Relaxed structures from a DFT study of gaseous Si2HCl5; name: pentachlorodisilane

They can include metastable forms and fragments. An ion may have rearranged or come apart. Learned potentials proposed many of the starting structures.

The cation of the molecule with SMILES Cl[SiH](Cl)[Si](Cl)(Cl)Cl (5 Cl, 1 H and 2 Si atoms, charge +1, doublet), relaxed in ωB97X-D3(BJ):
8
pbc="F F F"
Cl -1.182 0.277 2.261
Si -1.288 0.073 0.291
Cl -1.782 1.69 -0.745
Si 1.243 -0.172 -0.329
Cl 2.008 1.535 0.318
Cl 1.107 -0.396 -2.293
Cl 1.705 -1.799 0.703
H -1.81 -1.207 -0.207

The anion of the molecule with SMILES Cl[SiH](Cl)[Si](Cl)(Cl)Cl (5 Cl, 1 H and 2 Si atoms, charge -1, doublet), relaxed in ωB97X-D3(BJ):
8
pbc="F F F"
Cl -1.667 -0.303 2.659
Si -1.011 -0.262 0.599
Cl -2.361 1.119 -0.23
Si 0.946 0.127 -0.67
Cl 1.609 1.992 0.009
Cl 1.718 0.184 -2.687
Cl 2.264 -1.268 0.184
H -1.497 -1.59 0.136

The neutral form of the molecule with SMILES Cl[Si](Cl)[SiH](Cl)Cl (4 Cl, 1 H and 2 Si atoms, doublet), relaxed in ωB97X-D3(BJ):
7
pbc="F F F"
Cl 2.589 -0.853 0.426
Si 1.204 0.086 -0.758
Cl 1.61 2.095 -0.795
Si -0.888 -0.202 0.224
Cl -2.249 0.753 -0.956
Cl -1.268 -2.205 0.263
H -0.999 0.326 1.596

The cation of the molecule with SMILES Cl[Si](Cl)[SiH](Cl)Cl (4 Cl, 1 H and 2 Si atoms, charge +1, singlet), relaxed in ωB97X-D3(BJ):
7
pbc="F F F"
Cl 2.723 -0.294 0.879
Si 1.186 0.31 -0.187
Cl 1.619 1.222 -1.872
Si -1.054 -0.205 0.373
Cl -2.132 1.226 -0.51
Cl -1.162 -2.005 -0.515
H -1.18 -0.254 1.832

The anion of the molecule with SMILES Cl[Si](Cl)[SiH](Cl)Cl (4 Cl, 1 H and 2 Si atoms, charge -1, singlet), relaxed in ωB97X-D3(BJ):
7
pbc="F F F"
Cl 2.328 -0.9 0.691
Si 1.373 0.054 -1.042
Cl 1.431 2.134 -0.339
Si -0.698 -0.19 0.05
Cl -2.254 0.83 -0.924
Cl -1.36 -2.182 0.102
H -0.82 0.253 1.461

The neutral form of the molecule with SMILES Cl[SiH][Si](Cl)(Cl)Cl (4 Cl, 1 H and 2 Si atoms, doublet), relaxed in ωB97X-D3(BJ):
7
pbc="F F F"
Cl 2.452 0.44 -1.147
Si 1.294 -0.679 0.122
Si -0.89 0.044 -0.076
Cl -1.093 2.019 0.37
Cl -1.536 -0.255 -1.978
Cl -2.042 -1.04 1.205
H 1.815 -0.529 1.504

The cation of the molecule with SMILES Cl[SiH][Si](Cl)(Cl)Cl (4 Cl, 1 H and 2 Si atoms, charge +1, singlet), relaxed in ωB97X-D3(BJ):
7
pbc="F F F"
Cl 2.336 0.785 -1.162
Si 1.13 0.184 0.288
Si -0.929 -0.565 -0.228
Cl -0.602 1.559 0.485
Cl -1.58 -0.507 -2.091
Cl -2.074 -1.497 1.085
H 1.718 0.041 1.622

The anion of the molecule with SMILES Cl[SiH][Si](Cl)(Cl)Cl (4 Cl, 1 H and 2 Si atoms, charge -1, singlet), relaxed in ωB97X-D3(BJ):
7
pbc="F F F"
Cl 2.425 0.199 -1.145
Si 1.251 -1.205 0.072
Si -0.697 0.066 -0.063
Cl -0.648 2.117 0.321
Cl -1.698 -0.017 -1.895
Cl -2.124 -0.644 1.298
H 1.492 -0.515 1.412
